Relaxed structures: LaAgCdP2

One point defect at a time was put into LaAgCdP2: P vacancy (next to 3 Ag, 1 Cd and 3 La); Cd vacancy; Cd-on-La antisite. The perfect cell has 45 atoms. Its lattice was held, and the atoms relaxed.

LaAgCdP2 (P3m1), relaxed in r2SCAN+D3(BJ)-ATM:
{"group": "P3m1", "cell": {"a": 4.287, "c": 6.984}, "sites": [["Ag", "1b", "1/3", "2/3", 0.6562], ["Cd", "1c", "2/3", "1/3", 0.393], ["La", "1a", 0, 0, 0.0005], ["P", "1b", "1/3", "2/3", 0.2553], ["P", "1c", "2/3", "1/3", 0.7717]]}

A neutral P vacancy (next to 3 Ag, 1 Cd and 3 La) in LaAgCdP2 (P3m1), 45-atom cell, spin-polarized, relaxed in r2SCAN:
{"group": "R3m", "cell": {"a": 12.918, "c": 21.05}, "sites": [["Ag", "9b", 0.2196, 0.4392, 0.772], ["Ag", "9b", 0.2217, 0.1109, 0.4413], ["Ag", "9b", 0.2217, 0.4435, 0.4418], ["Cd", "3a", 0, 0, 0.0436], ["Cd", "3a", 0, 0, 0.3522], ["Cd", "3a", 0, 0, 0.6863], ["Cd", "18c", 0.0003, 0.3344, 0.6851], ["La", "9b", 0.1061, 0.553, 0.8899], ["La", "9b", 0.1098, 0.5549, 0.2219], ["La", "9b", 0.1105, 0.221, 0.89], ["P", "3a", 0, 0, 0.4787], ["P", "3a", 0, 0, 0.8115], ["P", "9b", 0.2185, 0.1092, 0.9753], ["P", "9b", 0.2207, 0.1103, 0.3053], ["P", "9b", 0.2217, 0.4434, 0.3062], ["P", "18c", 0.0003, 0.332, 0.145]]}

A neutral P vacancy (next to 3 Ag, 1 Cd and 3 La) in LaAgCdP2 (P3m1), 45-atom cell, spin-polarized, relaxed in PBEsol:
{"group": "R3m", "cell": {"a": 12.758, "c": 20.657}, "sites": [["Ag", "9b", 0.2176, 0.4351, 0.772], ["Ag", "9b", 0.2215, 0.1108, 0.4416], ["Ag", "9b", 0.2218, 0.4437, 0.4422], ["Cd", "3a", 0, 0, 0.0449], ["Cd", "3a", 0, 0, 0.3517], ["Cd", "3a", 0, 0, 0.6851], ["Cd", "18c", 0.001, 0.3334, 0.0173], ["La", "9b", 0.1064, 0.5532, 0.8897], ["La", "9b", 0.1095, 0.5547, 0.2225], ["La", "9b", 0.1105, 0.2209, 0.8904], ["P", "3a", 0, 0, 0.4791], ["P", "3a", 0, 0, 0.8113], ["P", "9b", 0.2165, 0.1083, 0.9761], ["P", "9b", 0.2203, 0.1102, 0.3053], ["P", "9b", 0.2216, 0.4432, 0.3061], ["P", "18c", 0.0004, 0.3343, 0.8118]]}

A neutral P vacancy (next to 3 Ag, 1 Cd and 3 La) in LaAgCdP2 (P3m1), 45-atom cell, spin-polarized, relaxed in r2SCAN+D3(BJ)-ATM:
{"group": "R3m", "cell": {"a": 12.862, "c": 20.951}, "sites": [["Ag", "9b", 0.2202, 0.4403, 0.7723], ["Ag", "9b", 0.2216, 0.1108, 0.441], ["Ag", "9b", 0.2217, 0.4434, 0.4413], ["Cd", "3a", 0, 0, 0.0433], ["Cd", "3a", 0, 0, 0.3522], ["Cd", "3a", 0, 0, 0.6861], ["Cd", "18c", 0.0004, 0.3343, 0.6851], ["La", "9b", 0.1068, 0.5534, 0.8899], ["La", "9b", 0.1097, 0.5548, 0.2221], ["La", "9b", 0.1105, 0.221, 0.89], ["P", "3a", 0, 0, 0.4789], ["P", "3a", 0, 0, 0.8114], ["P", "9b", 0.2182, 0.1091, 0.9754], ["P", "9b", 0.2208, 0.1104, 0.3055], ["P", "9b", 0.2217, 0.4434, 0.3062], ["P", "18c", 0.0003, 0.332, 0.1451]]}

A neutral Cd vacancy in LaAgCdP2 (P3m1), 45-atom cell, relaxed in r2SCAN:
{"group": "R3m", "cell": {"a": 12.918, "c": 21.05}, "sites": [["Ag", "9b", 0.2134, 0.1067, 0.1047], ["Ag", "9b", 0.2218, 0.4437, 0.1106], ["Ag", "9b", 0.222, 0.444, 0.4434], ["Cd", "3a", 0, 0, 0.3522], ["Cd", "3a", 0, 0, 0.6865], ["Cd", "18c", 0.0028, 0.3337, 0.6859], ["La", "9b", 0.1092, 0.2184, 0.2221], ["La", "9b", 0.1097, 0.2195, 0.893], ["La", "9b", 0.1101, 0.5551, 0.2241], ["P", "3a", 0, 0, 0.1452], ["P", "3a", 0, 0, 0.477], ["P", "3a", 0, 0, 0.8118], ["P", "9b", 0.2208, 0.4415, 0.6397], ["P", "9b", 0.2219, 0.4438, 0.9741], ["P", "9b", 0.2222, 0.4443, 0.3066], ["P", "18c", 0.0012, 0.3334, 0.8113]]}

A neutral Cd vacancy in LaAgCdP2 (P3m1), 45-atom cell, relaxed in PBEsol:
{"group": "R3m", "cell": {"a": 12.758, "c": 20.657}, "sites": [["Ag", "9b", 0.2157, 0.1079, 0.1057], ["Ag", "9b", 0.2219, 0.4439, 0.1104], ["Ag", "9b", 0.222, 0.4441, 0.4431], ["Cd", "3a", 0, 0, 0.3518], ["Cd", "3a", 0, 0, 0.6855], ["Cd", "18c", 0.0029, 0.3341, 0.6849], ["La", "9b", 0.1091, 0.2182, 0.2222], ["La", "9b", 0.1096, 0.5548, 0.2243], ["La", "9b", 0.1099, 0.2198, 0.8927], ["P", "3a", 0, 0, 0.1438], ["P", "3a", 0, 0, 0.478], ["P", "3a", 0, 0, 0.8117], ["P", "9b", 0.2216, 0.1108, 0.9743], ["P", "9b", 0.222, 0.444, 0.9743], ["P", "9b", 0.222, 0.444, 0.3067], ["P", "18c", 0.0001, 0.3344, 0.4783]]}

A neutral Cd vacancy in LaAgCdP2 (P3m1), 45-atom cell, relaxed in r2SCAN+D3(BJ)-ATM:
{"group": "R3m", "cell": {"a": 12.862, "c": 20.951}, "sites": [["Ag", "9b", 0.2137, 0.1068, 0.1046], ["Ag", "9b", 0.2219, 0.4438, 0.1104], ["Ag", "9b", 0.222, 0.444, 0.443], ["Cd", "3a", 0, 0, 0.3523], ["Cd", "3a", 0, 0, 0.6864], ["Cd", "18c", 0.0027, 0.3339, 0.6858], ["La", "9b", 0.1092, 0.2184, 0.2222], ["La", "9b", 0.1097, 0.2194, 0.893], ["La", "9b", 0.1099, 0.555, 0.2242], ["P", "3a", 0, 0, 0.1447], ["P", "3a", 0, 0, 0.4773], ["P", "3a", 0, 0, 0.8117], ["P", "9b", 0.2213, 0.4426, 0.6401], ["P", "9b", 0.222, 0.4439, 0.9742], ["P", "9b", 0.2221, 0.4442, 0.3067], ["P", "18c", 0, 0.3345, 0.4781]]}

A neutral Cd-on-La antisite in LaAgCdP2 (P3m1), 45-atom cell, relaxed in r2SCAN:
{"group": "R3m", "cell": {"a": 12.918, "c": 21.05}, "sites": [["Ag", "9b", 0.1026, 0.5513, 0.5495], ["Ag", "9b", 0.1077, 0.2155, 0.5521], ["Ag", "9b", 0.111, 0.222, 0.2219], ["Cd", "3a", 0, 0, 0.9693], ["Cd", "9b", 0.215, 0.1075, 0.1297], ["Cd", "9b", 0.2202, 0.4405, 0.1322], ["Cd", "9b", 0.2222, 0.4444, 0.465], ["La", "3a", 0, 0, 0.3365], ["La", "3a", 0, 0, 0.6685], ["La", "18c", 0.0007, 0.3305, 0.0021], ["P", "9b", 0.1099, 0.5549, 0.4187], ["P", "9b", 0.1106, 0.5553, 0.7525], ["P", "9b", 0.1111, 0.2222, 0.4197], ["P", "9b", 0.221, 0.1105, 0.2578], ["P", "9b", 0.2216, 0.4433, 0.2591], ["P", "9b", 0.2219, 0.4437, 0.5895]]}

A neutral Cd-on-La antisite in LaAgCdP2 (P3m1), 45-atom cell, relaxed in PBEsol:
{"group": "R3m", "cell": {"a": 12.758, "c": 20.657}, "sites": [["Ag", "9b", 0.1054, 0.5527, 0.5511], ["Ag", "9b", 0.1086, 0.2172, 0.5524], ["Ag", "9b", 0.1108, 0.2217, 0.2215], ["Cd", "3a", 0, 0, 0.9781], ["Cd", "9b", 0.2181, 0.109, 0.1296], ["Cd", "9b", 0.2202, 0.4404, 0.1307], ["Cd", "9b", 0.2214, 0.1107, 0.7974], ["La", "3a", 0, 0, 0.3364], ["La", "3a", 0, 0, 0.6681], ["La", "18c", 0.0003, 0.3307, 0.002], ["P", "9b", 0.1101, 0.5551, 0.4183], ["P", "9b", 0.1101, 0.2203, 0.0851], ["P", "9b", 0.1107, 0.5554, 0.0862], ["P", "9b", 0.2214, 0.1107, 0.2578], ["P", "9b", 0.2215, 0.4431, 0.2585], ["P", "9b", 0.2221, 0.1111, 0.923]]}

A neutral Cd-on-La antisite in LaAgCdP2 (P3m1), 45-atom cell, relaxed in r2SCAN+D3(BJ)-ATM:
{"group": "R3m", "cell": {"a": 12.862, "c": 20.951}, "sites": [["Ag", "9b", 0.1041, 0.552, 0.5501], ["Ag", "9b", 0.1085, 0.2169, 0.5519], ["Ag", "9b", 0.1109, 0.2218, 0.2213], ["Cd", "3a", 0, 0, 0.9755], ["Cd", "9b", 0.2163, 0.1081, 0.1299], ["Cd", "9b", 0.2202, 0.4404, 0.1318], ["Cd", "9b", 0.2218, 0.1109, 0.7983], ["La", "3a", 0, 0, 0.3364], ["La", "3a", 0, 0, 0.6681], ["La", "18c", 0.0004, 0.3305, 0.002], ["P", "9b", 0.11, 0.555, 0.4186], ["P", "9b", 0.1107, 0.2214, 0.0853], ["P", "9b", 0.1109, 0.5554, 0.0862], ["P", "9b", 0.2212, 0.1106, 0.2577], ["P", "9b", 0.2216, 0.4432, 0.2587], ["P", "9b", 0.2218, 0.1109, 0.9231]]}
